Relaxed point defects in Bi2OSe2 (P4/nmm)

Each is one defect in a periodic cell, named by the atoms that it adds and removes. Nearby atoms may have rearranged, and its site needn't be the most stable one. Unless it was free, the lattice is the bulk crystal's, which may come from another functional.

As in place of one Se atom (AsBi32O16Se31, charge +1), loosely relaxed in r2SCAN+rVV10:
80
Lattice="8.0802 8.0802 0 -8.0802 8.0802 0 0 0 14.6206" pbc="T T T"
O 0.978 2.992 0.005
O 0.972 7.027 0.013
O 5.025 7.012 0.002
O -5.085 9.064 0.018
O -1.046 9.055 0.023
O 2.996 9.052 0.008
O -3.079 11.075 0.04
O -1.063 13.107 0.013
O 2.995 4.994 0.058
Bi -7.149 9.006 1.138
Bi -3.071 5.002 1.249
Bi 0.925 5.022 1.215
Bi -3.053 9.003 1.215
Bi 0.977 9.052 1.245
Bi 5.009 9.076 1.225
Bi 0.997 13.085 1.223
Bi -3.004 13.154 1.211
Se -5.016 6.949 2.634
Se -1.142 3.061 2.652
Se 2.99 7.034 2.689
Se 7.02 7.034 2.674
Se -1.038 7.05 2.695
Se -1.046 11.082 2.686
Se 2.996 11.082 2.664
Se -5.335 10.811 3.148
As 1.368 1.387 4.663
Bi -0.97 3.105 5.295
Bi -0.984 7.109 5.349
Bi 3.07 7.145 5.32
Bi -5.018 7.174 5.262
Bi 7.154 7.166 5.314
Bi -0.956 11.172 5.315
Bi 3.078 11.163 5.314
Se 5.279 5.279 5.831
Se 5.136 9.165 5.847
Se 1.103 13.211 5.831
Bi 3.109 3.115 5.924
Se -2.964 5.116 5.864
Se 1.089 5.141 5.925
Se -2.921 9.142 5.906
Se 1.082 9.158 5.859
Se -0.93 3.061 8.748
Se -4.992 7.131 8.75
Se -0.947 7.115 8.759
Se 3.094 7.107 8.767
Se -0.945 11.155 8.767
Se 3.089 11.15 8.751
Se -0.929 15.21 8.754
Se -4.984 11.157 8.953
Bi -3.02 5.073 9.277
Bi 0.995 5.11 9.331
Bi 5.115 5.118 9.328
Bi -2.97 9.085 9.33
Bi 1.035 9.119 9.303
Bi 5.055 9.118 9.292
Bi 1.037 13.15 9.295
Bi 1.004 1.011 9.366
Se -3.047 5.033 11.931
Se 5.03 9.062 11.937
Se 0.991 13.109 11.937
Se 0.984 0.983 11.958
Se 0.987 5.038 11.962
Se -3.035 9.067 11.96
Se 0.994 9.069 11.951
Se -3.038 13.118 11.955
Bi -1.065 3.008 13.389
Bi -5.069 7.012 13.387
Bi -1.045 7.034 13.383
Bi 2.973 7.03 13.42
Bi 7.015 7.016 13.355
Bi -1.053 11.054 13.418
Bi 2.986 11.066 13.396
Bi 3.008 3.009 13.457
O -1.026 5.024 14.619
O -3.053 7.054 14.607
O 7.026 9.052 14.6
O 0.975 11.08 14.617
O 5.016 11.07 14.603
O 2.994 13.099 14.613
O 0.97 15.108 14.585

As in place of one Se atom (AsBi32O16Se31, charge +3), loosely relaxed in r2SCAN+rVV10:
80
Lattice="8.0802 8.0802 0 -8.0802 8.0802 0 0 0 14.6206" pbc="T T T"
O 3.036 9.106 0.043
O 1.024 11.11 0.033
O 5.009 11.073 0.04
O 2.994 13.084 0.048
O 1.003 2.995 0.064
O -1.025 5.049 0.099
O 3 5.004 0.075
O 1.014 7.047 0.073
O -3.025 7.051 0.09
O 4.921 7.052 0.121
O -5.081 9.081 0.072
O -1.033 9.094 0.082
O 7.04 9.101 0.091
O -3.07 11.075 0.068
O -1.022 13.001 0.131
O 1.021 15.118 0.084
Bi -7.089 9.059 1.286
Bi 0.99 9.058 1.3
Bi 5.01 9.072 1.324
Bi 1.003 13.079 1.326
Bi 0.981 5.015 1.35
Bi 4.987 4.985 1.408
Bi -3.018 5.053 1.37
Bi -3.049 9.052 1.35
Se 7.011 7.013 2.582
Se 3.033 3.037 2.726
Se -1.052 3.063 2.677
Se -5.024 7.027 2.678
Se -1.032 7.049 2.744
Se 2.986 7.039 2.748
Se 3.006 11.092 2.734
Se -1.043 11.074 2.752
Bi 7.046 7.05 5.216
Bi -0.991 3.089 5.313
Bi -4.976 7.08 5.318
Bi -0.998 7.076 5.414
Bi 2.993 7.051 5.399
Bi -5.016 11.14 5.376
Bi -1.027 11.084 5.4
Bi 3.023 11.11 5.368
Se -7.064 9.088 5.472
Se 5.062 9.11 5.741
Se 1.028 13.153 5.748
Se -3.019 5.049 5.9
Se 1.02 5.056 5.916
Se 5.052 5.062 5.885
Se -3.015 9.107 5.92
Se 1.019 9.104 5.935
Se -0.993 15.155 8.257
Se -0.946 3.093 8.571
Se -4.961 7.116 8.596
Bi 0.989 1.005 8.655
Se -0.96 7.096 8.82
Bi 5.143 9.135 8.815
Se -4.998 11.146 8.843
Bi 1.035 13.229 8.81
Se 3.073 7.111 8.882
Se -0.959 11.169 8.872
Se 3.076 11.145 8.984
Bi 1.048 5.095 9.348
Bi -2.996 5.1 9.364
Bi 5.063 5.075 9.396
Bi -2.988 9.135 9.353
Bi 1.018 9.117 9.379
As 0.488 0.502 11.436
Se 6.137 8.909 11.487
Se 0.838 14.239 11.487
Se 0.985 4.986 11.992
Se -3.021 5.063 12.001
Se -3.091 9.057 11.998
Se 1.011 9.077 12.007
Se -3.022 13.136 12.035
Bi -1.036 7.038 13.448
Bi 2.953 6.975 13.508
Bi -1.096 11.034 13.512
Bi -5.039 11.114 13.517
Bi -1.04 3.073 13.567
Bi -5.003 7.037 13.566
Bi 3.009 11.085 13.554
Bi -1.126 15.027 13.712

As in place of one Se atom (AsBi32O16Se31, charge +2, atomic moments summing to 0.7 μB), loosely relaxed in r2SCAN+rVV10:
80
Lattice="8.0802 8.0802 0 -8.0802 8.0802 0 0 0 14.6206" pbc="T T T"
O -5.056 5.085 0.024
O -7.071 7.112 0.02
O -3.055 7.105 0.019
O 5.072 7.106 0.016
O -1.025 9.131 0.008
O 3.044 9.13 0.007
O -1.002 13.168 0.023
Bi 1.008 1.196 0.994
Bi -2.984 5.038 1.188
Bi 5.007 5.039 1.189
Bi 1.012 5.108 1.208
Bi 1.012 9.122 1.248
Bi -3.011 9.159 1.194
Bi 5.036 9.16 1.19
Bi 1.011 13.121 1.188
Se -1.045 3.096 2.684
Se 3.051 3.096 2.685
Se -1.043 7.104 2.67
Se 3.04 7.102 2.668
Se -1.001 11.122 2.681
Se 3.009 11.119 2.681
Se -5.147 7.057 3.007
Se -0.92 15.147 3.012
As -7.068 8.289 3.867
Bi -0.916 2.931 5.332
Bi 2.934 2.937 5.332
Bi -1.013 7.043 5.31
Bi 3.026 7.043 5.306
Bi -1.017 11.057 5.322
Bi 3.034 11.055 5.321
Se 1.006 5.021 5.835
Bi -5.045 7 5.789
Bi -1.02 15.08 5.786
Se -2.954 4.929 5.855
Se -3.042 9.065 5.864
Se 1.009 9.052 5.859
Se 5.055 9.061 5.867
Se -3.115 13.01 5.859
Se 1.007 13.05 5.957
Se -0.984 2.985 8.742
Se -0.996 7.058 8.75
Se 3.037 7.054 8.749
Se -5.051 11.07 8.759
Se -1.001 11.099 8.763
Se 3.042 11.102 8.766
Se -5.021 7.035 8.869
Se -1.016 15.121 8.87
Bi 1.003 1.028 9.344
Bi -2.99 5.024 9.287
Bi 5.019 5.025 9.288
Bi 1.001 5.056 9.274
Bi -2.991 9.096 9.304
Bi 1.003 9.082 9.295
Bi 5.018 9.095 9.302
Bi 1.002 13.083 9.339
Se -3.024 5.077 11.936
Se 1.017 5.092 11.923
Se 5.056 5.073 11.935
Se -3.01 9.129 11.947
Se 5.042 9.129 11.944
Se 1.02 1.06 11.953
Se 1.016 9.113 11.951
Se 1.015 13.135 11.972
Bi -1.057 3.125 13.298
Bi 3.076 3.122 13.302
Bi -5.038 7.089 13.424
Bi -1.018 7.132 13.396
Bi 3.035 7.132 13.397
Bi 7.054 7.088 13.422
Bi -0.99 11.144 13.371
Bi 3.006 11.144 13.37
O 1.009 3.151 14.51
O -1.035 1.065 14.58
O -3.034 3.075 14.602
O -1.042 5.079 14.614
O 3.064 5.082 14.616
O 1.009 7.096 14.605
O -5.024 9.146 14.582
O 1.008 11.14 14.619
O -3.028 11.16 14.606

As in place of one Se atom (AsBi64O32Se63, charge -1), relaxed in r2SCAN+rVV10:
160
Lattice="-16.1603 0 0 0 -16.1603 0 -8.0802 -8.0802 14.6206" pbc="T T T"
O -7.071 -9.091 0.005
O -9.093 -7.07 0.005
O -5.052 -7.07 0.005
O -7.071 -5.049 0.005
O -7.071 -1.009 -0.001
Bi -15.152 -15.15 1.22
Bi -7.072 -15.15 1.22
Bi -3.024 -15.151 1.214
Bi -11.12 -15.15 1.213
Bi -15.152 -11.118 1.214
Bi -11.109 -11.107 1.218
Bi -7.072 -11.107 1.226
Bi -3.035 -11.107 1.219
Bi -15.153 -7.07 1.219
Bi -11.11 -7.07 1.225
Bi -7.073 -7.07 1.235
Bi -3.035 -7.07 1.225
Bi -15.152 -3.022 1.214
Bi -11.11 -3.033 1.218
Bi -7.073 -3.033 1.226
Bi -3.035 -3.033 1.219
Se -17.147 -17.156 2.651
Se -13.152 -17.154 2.658
Se -9.098 -17.176 2.669
Se -5.046 -17.177 2.672
Se -17.147 -13.159 2.661
Se -13.15 -13.157 2.652
Se -9.096 -13.138 2.671
Se -5.045 -13.138 2.67
Se -17.17 -9.102 2.669
Se -13.132 -9.101 2.671
Se -9.094 -9.099 2.676
Se -5.046 -9.101 2.678
Se -17.171 -5.054 2.671
Se -13.133 -5.052 2.668
Se -9.096 -5.053 2.679
Se -5.048 -5.056 2.677
Bi -9.108 -17.176 5.316
Bi -5.042 -17.174 5.321
Bi -17.099 -17.097 5.303
Bi -13.21 -17.097 5.312
Bi -17.098 -13.204 5.314
Bi -13.208 -13.202 5.304
Bi -9.106 -13.129 5.319
Bi -5.041 -13.127 5.317
Bi -17.177 -9.106 5.316
Bi -13.134 -9.104 5.32
Bi -9.096 -9.095 5.334
Bi -5.051 -9.097 5.339
Bi -17.176 -5.037 5.32
Bi -13.133 -5.035 5.315
Bi -9.097 -5.047 5.339
Bi -5.052 -5.047 5.335
Se -19.201 -19.203 5.837
Se -15.154 -19.192 5.846
Se -11.103 -19.203 5.845
Se -7.072 -19.187 5.845
Se -19.19 -15.155 5.846
Se -11.115 -15.152 5.847
Se -7.073 -15.155 5.838
Se -19.199 -11.107 5.843
Se -15.151 -11.114 5.849
Se -11.103 -11.104 5.837
Se -7.073 -11.121 5.843
Se -19.186 -7.074 5.844
Se -15.152 -7.075 5.839
Se -11.119 -7.073 5.842
Se -7.07 -7.075 5.845
As -15.149 -15.152 6.035
Se -17.176 -17.17 8.785
Se -13.123 -17.171 8.786
Se -9.094 -17.161 8.772
Se -5.048 -17.162 8.774
Se -17.175 -13.12 8.786
Se -13.125 -13.118 8.785
Se -9.093 -13.127 8.773
Se -5.047 -13.127 8.772
Se -17.168 -9.086 8.773
Se -13.132 -9.086 8.772
Se -9.092 -9.085 8.774
Se -5.049 -9.085 8.779
Se -17.168 -5.043 8.773
Se -13.132 -5.042 8.772
Se -9.09 -5.044 8.779
Se -5.05 -5.043 8.775
Bi -19.189 -19.189 9.288
Bi -15.148 -19.182 9.302
Bi -11.107 -19.189 9.288
Bi -7.067 -19.183 9.288
Bi -19.182 -15.148 9.301
Bi -15.147 -15.148 9.26
Bi -11.113 -15.147 9.303
Bi -7.067 -15.147 9.288
Bi -19.189 -11.106 9.287
Bi -15.147 -11.113 9.302
Bi -11.107 -11.106 9.287
Bi -7.067 -11.111 9.287
Bi -19.185 -7.067 9.289
Bi -15.147 -7.067 9.289
Bi -11.112 -7.067 9.288
Bi -7.068 -7.067 9.277
Se -19.19 -19.183 11.933
Se -15.153 -19.183 11.946
Se -11.114 -19.182 11.934
Se -7.072 -19.176 11.931
Se -19.19 -15.143 11.946
Se -11.112 -15.143 11.947
Se -7.071 -15.145 11.933
Se -19.19 -11.106 11.933
Se -15.153 -11.103 11.947
Se -11.114 -11.105 11.933
Se -7.072 -11.109 11.93
Se -19.188 -7.064 11.932
Se -15.151 -7.064 11.934
Se -11.117 -7.064 11.931
Se -7.073 -7.064 11.926
Se -15.152 -15.143 11.954
Bi -21.21 -21.21 13.389
Bi -17.17 -21.209 13.399
Bi -13.13 -21.209 13.4
Bi -9.091 -21.21 13.389
Bi -21.209 -17.17 13.399
Bi -17.163 -17.162 13.397
Bi -13.139 -17.162 13.398
Bi -9.092 -17.171 13.399
Bi -21.209 -13.131 13.398
Bi -17.163 -13.139 13.397
Bi -13.139 -13.138 13.397
Bi -9.092 -13.131 13.399
Bi -21.21 -9.091 13.389
Bi -17.171 -9.092 13.399
Bi -13.131 -9.092 13.4
Bi -9.091 -9.091 13.389
O -21.206 -23.23 14.596
O -17.172 -23.23 14.615
O -13.133 -23.231 14.616
O -9.098 -23.23 14.597
O -23.231 -21.203 14.597
O -19.191 -21.208 14.612
O -15.15 -21.211 14.619
O -11.11 -21.209 14.614
O -21.211 -19.191 14.613
O -17.171 -19.19 14.618
O -13.134 -19.19 14.618
O -9.094 -19.191 14.614
O -23.231 -17.169 14.615
O -19.19 -17.168 14.617
O -11.111 -17.169 14.618
O -21.213 -15.15 14.618
O -9.092 -15.151 14.618
O -23.231 -13.131 14.614
O -19.19 -13.132 14.617
O -11.111 -13.132 14.618
O -21.211 -11.11 14.613
O -17.171 -11.111 14.618
O -13.134 -11.111 14.619
O -9.094 -11.111 14.613
O -23.23 -9.097 14.597
O -19.192 -9.091 14.613
O -11.11 -9.092 14.614

As in place of one Se atom (AsBi64O32Se63, atomic moments summing to 0.6 μB), relaxed in r2SCAN+rVV10:
160
Lattice="-16.1603 0 0 0 -16.1603 0 -8.0802 -8.0802 14.6206" pbc="T T T"
O -9.095 -15.152 0.004
O -5.056 -15.152 0.004
O -11.116 -13.132 0.005
O -7.075 -13.131 0.006
O -3.033 -13.132 0.003
O -13.135 -11.114 0.005
O -9.098 -11.111 0.008
O -5.054 -11.111 0.007
O -1.015 -11.113 0.003
O -15.154 -9.091 0.004
O -11.114 -9.094 0.008
O -7.074 -9.092 0.009
O -3.036 -9.094 0.006
O -13.133 -7.073 0.007
O -9.095 -7.072 0.008
O -5.057 -7.072 0.008
O -1.017 -7.071 0.006
O -15.154 -5.052 0.004
O -11.113 -5.05 0.006
O -7.074 -5.052 0.008
O -3.035 -5.049 0.008
O -13.134 -3.032 0.003
O -9.097 -3.033 0.006
O -5.053 -3.032 0.008
O -1.015 -3.03 0.005
O -11.115 -1.013 0.003
O -7.073 -1.014 0.005
O -3.032 -1.012 0.005
Bi -15.155 -15.153 1.223
Bi -11.118 -15.154 1.224
Bi -7.075 -15.152 1.228
Bi -3.032 -15.152 1.224
Bi -15.156 -11.116 1.224
Bi -11.114 -11.111 1.226
Bi -7.075 -11.111 1.234
Bi -3.037 -11.111 1.227
Bi -15.156 -7.072 1.228
Bi -11.115 -7.071 1.233
Bi -7.076 -7.072 1.237
Bi -3.037 -7.072 1.233
Bi -15.155 -3.029 1.223
Bi -11.114 -3.034 1.227
Bi -7.076 -3.033 1.233
Bi -3.037 -3.033 1.225
Se -13.159 -17.158 2.679
Se -9.095 -17.179 2.675
Se -5.05 -17.178 2.681
Se -17.141 -17.147 2.692
Se -17.148 -13.164 2.679
Se -13.16 -13.168 2.689
Se -9.098 -13.139 2.681
Se -5.052 -13.141 2.675
Se -17.173 -9.1 2.675
Se -13.136 -9.104 2.682
Se -9.099 -9.101 2.681
Se -5.051 -9.102 2.686
Se -17.176 -5.055 2.682
Se -13.135 -5.057 2.676
Se -9.098 -5.055 2.685
Se -5.051 -5.055 2.68
Bi -9.099 -17.178 5.323
Bi -5.052 -17.177 5.329
Bi -17.151 -17.149 5.345
Bi -13.166 -17.144 5.332
Bi -17.147 -13.164 5.333
Bi -13.159 -13.158 5.345
Bi -9.102 -13.131 5.33
Bi -5.054 -13.13 5.321
Bi -17.178 -9.098 5.321
Bi -13.137 -9.1 5.33
Bi -9.094 -9.097 5.334
Bi -5.058 -9.097 5.341
Bi -13.135 -5.051 5.323
Bi -9.095 -5.051 5.339
Bi -5.06 -5.052 5.332
Bi -17.179 -5.048 5.329
Se -11.104 -19.207 5.835
Se -7.073 -15.156 5.849
Se -19.203 -11.104 5.836
Se -7.074 -11.121 5.848
Se -15.155 -7.076 5.848
Se -11.115 -7.076 5.85
Se -7.074 -7.077 5.846
Se -19.205 -19.208 5.852
Se -15.153 -19.2 5.861
Se -7.072 -19.191 5.85
Se -19.199 -15.155 5.859
Se -11.107 -15.157 5.86
Se -15.154 -11.113 5.862
Se -11.103 -11.103 5.858
Se -19.192 -7.075 5.85
As -15.152 -15.154 6.021
Se -17.167 -17.162 8.762
Se -13.137 -17.16 8.757
Se -9.091 -17.167 8.775
Se -5.051 -17.165 8.776
Se -17.167 -13.129 8.759
Se -13.134 -13.13 8.762
Se -9.09 -13.127 8.779
Se -5.051 -13.125 8.774
Se -17.172 -9.085 8.774
Se -13.131 -9.083 8.777
Se -9.092 -9.086 8.779
Se -5.048 -9.086 8.78
Se -17.171 -5.046 8.777
Se -13.129 -5.046 8.773
Se -9.093 -5.043 8.782
Se -5.05 -5.045 8.778
Bi -19.192 -19.191 9.3
Bi -15.148 -19.196 9.3
Bi -11.106 -19.189 9.297
Bi -7.069 -19.187 9.304
Bi -19.197 -15.147 9.302
Bi -15.149 -15.147 9.294
Bi -11.1 -15.149 9.299
Bi -7.069 -15.149 9.304
Bi -19.19 -11.106 9.296
Bi -15.149 -11.1 9.302
Bi -11.105 -11.105 9.3
Bi -7.069 -11.109 9.302
Bi -19.188 -7.068 9.307
Bi -15.149 -7.068 9.303
Bi -11.108 -7.068 9.306
Bi -7.068 -7.068 9.294
Se -19.19 -19.182 11.947
Se -15.154 -19.178 11.948
Se -11.118 -19.18 11.944
Se -7.074 -19.18 11.948
Se -19.19 -15.145 11.949
Se -15.154 -15.145 11.945
Se -11.121 -15.144 11.948
Se -7.074 -15.145 11.949
Se -19.189 -11.11 11.943
Se -15.152 -11.108 11.948
Se -11.116 -11.108 11.947
Se -7.073 -11.11 11.947
Se -19.189 -7.064 11.949
Se -15.154 -7.063 11.949
Se -11.119 -7.063 11.949
Se -7.072 -7.066 11.942
Bi -21.214 -21.213 13.401
Bi -17.175 -21.213 13.407
Bi -13.134 -21.212 13.406
Bi -9.094 -21.213 13.4
Bi -21.214 -17.173 13.407
Bi -17.175 -17.173 13.411
Bi -13.134 -17.172 13.41
Bi -9.094 -17.172 13.406
Bi -21.214 -13.133 13.406
Bi -17.175 -13.132 13.411
Bi -13.133 -13.131 13.411
Bi -9.094 -13.132 13.407
Bi -21.214 -9.093 13.4
Bi -17.174 -9.092 13.406
Bi -13.134 -9.091 13.406
Bi -9.094 -9.092 13.4
O -21.212 -23.233 14.615
O -9.096 -23.233 14.616
O -23.234 -21.211 14.616
O -23.234 -9.096 14.615

Sn in place of one Bi atom (Bi63O32Se64Sn, charge -1), relaxed in r2SCAN+rVV10:
160
Lattice="-16.1603 0 0 0 -16.1603 0 -8.0802 -8.0802 14.6206" pbc="T T T"
O -5.051 -15.15 0.003
O -1.011 -15.15 0
O -13.132 -15.15 0
O -9.093 -15.15 0.003
O -15.15 -13.13 0.001
O -11.111 -13.129 0.001
O -7.071 -13.131 0.004
O -3.03 -13.129 0.002
O -13.131 -11.11 0.001
O -9.089 -11.112 0.006
O -5.055 -11.112 0.007
O -1.012 -11.109 0.001
O -15.151 -9.09 0.003
O -11.112 -9.086 0.006
O -7.071 -9.094 0.017
O -3.029 -9.086 0.007
O -13.133 -7.07 0.004
O -9.095 -7.07 0.017
O -5.048 -7.07 0.017
O -1.011 -7.069 0.003
O -11.112 -5.054 0.006
O -3.029 -5.052 0.006
O -15.151 -5.049 0.002
O -7.07 -5.046 0.017
O -13.131 -3.03 0.001
O -9.088 -3.028 0.006
O -5.055 -3.027 0.006
O -1.013 -3.03 0.001
O -15.151 -1.009 0
O -11.11 -1.01 0.001
O -7.07 -1.008 0.004
O -3.03 -1.01 0.001
Bi -15.152 -15.15 1.22
Bi -11.112 -15.15 1.219
Bi -7.072 -15.149 1.219
Bi -3.032 -15.15 1.219
Bi -15.152 -11.109 1.22
Bi -11.108 -11.105 1.218
Bi -7.072 -11.109 1.224
Bi -3.036 -11.105 1.219
Bi -15.152 -7.069 1.219
Bi -11.112 -7.069 1.224
Bi -7.072 -7.07 1.23
Bi -3.032 -7.069 1.224
Bi -15.152 -3.03 1.22
Bi -11.107 -3.034 1.218
Bi -7.072 -3.029 1.224
Bi -3.036 -3.033 1.218
Se -17.175 -17.178 2.68
Se -13.128 -17.181 2.676
Se -9.095 -17.172 2.685
Se -5.049 -17.172 2.686
Se -17.175 -13.134 2.678
Se -13.131 -13.135 2.681
Se -9.094 -13.139 2.685
Se -5.049 -13.139 2.685
Se -17.169 -9.098 2.685
Se -13.135 -9.097 2.685
Se -9.092 -9.097 2.689
Se -5.049 -9.099 2.692
Se -17.169 -5.053 2.686
Se -13.135 -5.052 2.684
Se -9.092 -5.053 2.691
Se -5.05 -5.054 2.689
Bi -17.17 -17.169 5.324
Bi -13.141 -17.168 5.322
Bi -9.098 -17.172 5.328
Bi -5.05 -17.172 5.33
Bi -17.17 -13.138 5.323
Bi -13.139 -13.137 5.326
Bi -9.099 -13.133 5.329
Bi -5.051 -13.133 5.329
Bi -17.175 -9.096 5.329
Bi -13.135 -9.097 5.329
Bi -9.097 -9.095 5.335
Bi -5.051 -9.095 5.339
Bi -17.174 -5.048 5.33
Bi -13.136 -5.048 5.328
Bi -9.097 -5.049 5.339
Bi -5.053 -5.049 5.335
Se -15.153 -15.155 5.805
Se -7.072 -7.075 5.847
Se -19.19 -19.194 5.852
Se -15.152 -19.192 5.858
Se -11.114 -19.193 5.854
Se -7.071 -19.192 5.852
Se -19.189 -15.155 5.858
Se -11.114 -15.155 5.858
Se -7.071 -15.154 5.851
Se -19.189 -11.117 5.853
Se -15.152 -11.117 5.856
Se -11.113 -11.117 5.853
Se -7.072 -11.117 5.852
Se -19.189 -7.074 5.852
Se -15.151 -7.074 5.85
Se -11.115 -7.074 5.85
Se -17.159 -17.154 8.81
Se -13.141 -17.155 8.806
Se -9.091 -17.159 8.779
Se -5.054 -17.164 8.784
Se -17.159 -13.136 8.809
Se -13.142 -13.136 8.814
Se -9.086 -13.124 8.785
Se -5.049 -13.13 8.781
Se -17.165 -9.084 8.78
Se -13.131 -9.08 8.784
Se -9.091 -9.083 8.776
Se -5.051 -9.083 8.785
Se -17.171 -5.047 8.785
Se -13.137 -5.044 8.78
Se -9.088 -5.047 8.784
Se -5.051 -5.043 8.778
Bi -19.161 -19.159 9.291
Bi -15.149 -19.165 9.311
Bi -11.134 -19.161 9.291
Bi -7.071 -19.196 9.299
Bi -19.164 -15.15 9.311
Bi -11.131 -15.147 9.311
Bi -7.068 -15.147 9.305
Bi -19.162 -11.133 9.292
Bi -15.147 -11.13 9.311
Bi -11.135 -11.135 9.29
Bi -7.065 -11.098 9.298
Bi -19.197 -7.07 9.299
Bi -15.147 -7.067 9.305
Bi -11.099 -7.065 9.299
Bi -7.068 -7.067 9.278
Sn -15.147 -15.148 9.352
Se -19.185 -19.175 11.944
Se -11.121 -19.172 11.948
Se -7.071 -19.184 11.948
Se -7.07 -15.143 11.95
Se -19.182 -11.113 11.949
Se -11.118 -11.11 11.944
Se -7.07 -11.101 11.948
Se -19.193 -7.063 11.948
Se -15.151 -7.062 11.95
Se -11.108 -7.062 11.948
Se -7.07 -7.063 11.941
Se -15.151 -19.181 11.959
Se -19.187 -15.144 11.959
Se -15.149 -15.144 11.971
Se -11.112 -15.142 11.959
Se -15.149 -11.106 11.959
Bi -21.212 -21.211 13.394
Bi -17.172 -21.205 13.401
Bi -13.128 -21.205 13.401
Bi -9.09 -21.211 13.393
Bi -21.206 -17.171 13.401
Bi -17.157 -17.156 13.392
Bi -13.144 -17.157 13.391
Bi -9.095 -17.172 13.401
Bi -21.206 -13.128 13.401
Bi -17.157 -13.144 13.391
Bi -13.145 -13.145 13.392
Bi -9.095 -13.129 13.4
Bi -21.211 -9.09 13.393
Bi -17.172 -9.095 13.4
Bi -13.129 -9.094 13.401
Bi -9.089 -9.089 13.394

Sn in place of one Bi atom (Bi63O32Se64Sn, charge +1), relaxed in r2SCAN+rVV10:
160
Lattice="-16.1603 0 0 0 -16.1603 0 -8.0802 -8.0802 14.6206" pbc="T T T"
Bi -3.032 -15.151 1.221
Bi -15.152 -15.15 1.223
Bi -11.111 -15.149 1.221
Bi -7.071 -15.15 1.222
Bi -15.15 -11.109 1.221
Bi -11.112 -11.11 1.223
Bi -7.072 -11.114 1.22
Bi -3.032 -11.109 1.222
Bi -15.152 -7.069 1.222
Bi -11.115 -7.069 1.219
Bi -7.071 -7.07 1.226
Bi -3.028 -7.069 1.219
Bi -15.153 -3.03 1.222
Bi -11.111 -3.03 1.222
Bi -7.071 -3.026 1.219
Bi -3.031 -3.029 1.223
Se -17.168 -17.174 2.669
Se -13.134 -17.174 2.666
Se -9.091 -17.177 2.665
Se -5.052 -17.177 2.666
Se -17.166 -13.142 2.665
Se -13.134 -13.141 2.667
Se -9.09 -13.138 2.666
Se -5.052 -13.138 2.664
Se -17.17 -9.096 2.664
Se -13.131 -9.096 2.665
Se -9.092 -9.097 2.669
Se -5.052 -9.096 2.665
Se -17.172 -5.057 2.667
Se -13.13 -5.057 2.666
Se -9.092 -5.057 2.665
Se -5.052 -5.057 2.667
Bi -17.17 -17.168 5.313
Bi -13.144 -17.165 5.307
Bi -9.098 -17.176 5.308
Bi -5.055 -17.176 5.311
Bi -17.168 -13.141 5.307
Bi -13.142 -13.14 5.312
Bi -9.097 -13.132 5.311
Bi -5.053 -13.13 5.306
Bi -17.179 -9.096 5.307
Bi -13.134 -9.095 5.31
Bi -9.098 -9.096 5.311
Bi -5.051 -9.099 5.309
Bi -17.177 -5.052 5.312
Bi -5.053 -5.05 5.308
Bi -13.133 -5.05 5.307
Bi -9.102 -5.046 5.307
Se -19.189 -19.193 5.843
Se -15.15 -19.2 5.841
Se -7.071 -19.2 5.843
Se -19.195 -15.157 5.841
Se -11.108 -15.158 5.839
Se -7.071 -15.155 5.843
Se -19.185 -11.124 5.849
Se -15.151 -11.113 5.839
Se -11.116 -11.119 5.841
Se -7.071 -11.115 5.842
Se -19.193 -7.076 5.842
Se -15.151 -7.076 5.843
Se -11.109 -7.075 5.843
Se -11.119 -19.19 5.85
Se -15.153 -15.159 5.878
Se -7.071 -7.075 5.851
Se -5.021 -9.117 8.749
Se -9.096 -17.177 8.767
Se -5.042 -17.158 8.775
Se -17.041 -17.037 8.802
Se -13.298 -17.005 8.766
Se -17.009 -13.289 8.765
Se -13.263 -13.258 8.796
Se -9.102 -13.135 8.77
Se -5.045 -13.12 8.77
Se -17.179 -9.092 8.767
Se -13.142 -9.097 8.771
Se -9.105 -9.101 8.806
Se -17.163 -5.036 8.773
Se -13.124 -5.042 8.77
Se -9.125 -5.015 8.754
Se -5.039 -5.034 8.804
Bi -19.175 -19.174 9.293
Bi -15.141 -19.182 9.299
Bi -11.109 -19.185 9.308
Bi -7.073 -19.169 9.301
Bi -11.116 -15.159 9.298
Bi -19.179 -15.142 9.3
Bi -7.069 -15.149 9.296
Bi -19.183 -11.111 9.31
Bi -15.157 -11.115 9.299
Bi -11.122 -11.121 9.293
Bi -7.066 -11.129 9.301
Bi -19.166 -7.072 9.302
Bi -15.149 -7.069 9.297
Bi -11.127 -7.067 9.303
Bi -7.069 -7.071 9.316
Sn -15.149 -15.148 9.43
Se -19.203 -19.194 11.92
Se -15.145 -19.186 11.936
Se -11.094 -19.199 11.93
Se -7.074 -19.174 11.936
Se -19.193 -15.139 11.938
Se -15.153 -15.143 11.941
Se -11.108 -15.15 11.936
Se -7.071 -15.145 11.93
Se -19.205 -11.085 11.931
Se -15.155 -11.102 11.936
Se -11.103 -11.092 11.92
Se -7.069 -11.109 11.937
Se -19.187 -7.066 11.938
Se -15.152 -7.065 11.93
Se -11.118 -7.059 11.939
Se -7.071 -7.065 11.931
Bi -21.207 -21.208 13.405
Bi -17.169 -21.213 13.399
Bi -13.131 -21.216 13.399
Bi -9.09 -21.21 13.411
Bi -21.212 -17.17 13.399
Bi -17.176 -17.178 13.405
Bi -13.127 -17.173 13.411
Bi -9.084 -17.168 13.399
Bi -21.215 -13.133 13.399
Bi -17.172 -13.128 13.411
Bi -13.122 -13.123 13.404
Bi -9.087 -13.131 13.399
Bi -21.209 -9.091 13.411
Bi -17.167 -9.085 13.399
Bi -13.13 -9.087 13.399
Bi -9.092 -9.093 13.405
O -21.212 -23.23 14.616
O -17.172 -23.23 14.616
O -13.132 -23.231 14.617
O -9.091 -23.232 14.617
O -23.229 -21.21 14.617
O -19.191 -21.209 14.616
O -15.151 -21.211 14.615
O -11.107 -21.21 14.617
O -21.21 -19.192 14.616
O -17.174 -19.191 14.614
O -13.128 -19.191 14.615
O -9.092 -19.193 14.616
O -23.229 -17.17 14.617
O -19.19 -17.173 14.615
O -15.151 -17.165 14.611
O -11.109 -17.173 14.615
O -21.212 -15.151 14.615
O -17.167 -15.151 14.61
O -13.137 -15.15 14.61
O -9.091 -15.149 14.615
O -23.231 -13.13 14.616
O -19.191 -13.127 14.615
O -15.149 -13.135 14.61
O -11.109 -13.127 14.614
O -21.212 -11.108 14.616
O -17.175 -11.109 14.615
O -13.129 -11.11 14.614
O -9.093 -11.109 14.616
O -23.231 -9.09 14.617
O -19.192 -9.09 14.616
O -15.149 -9.089 14.615
O -11.108 -9.091 14.616
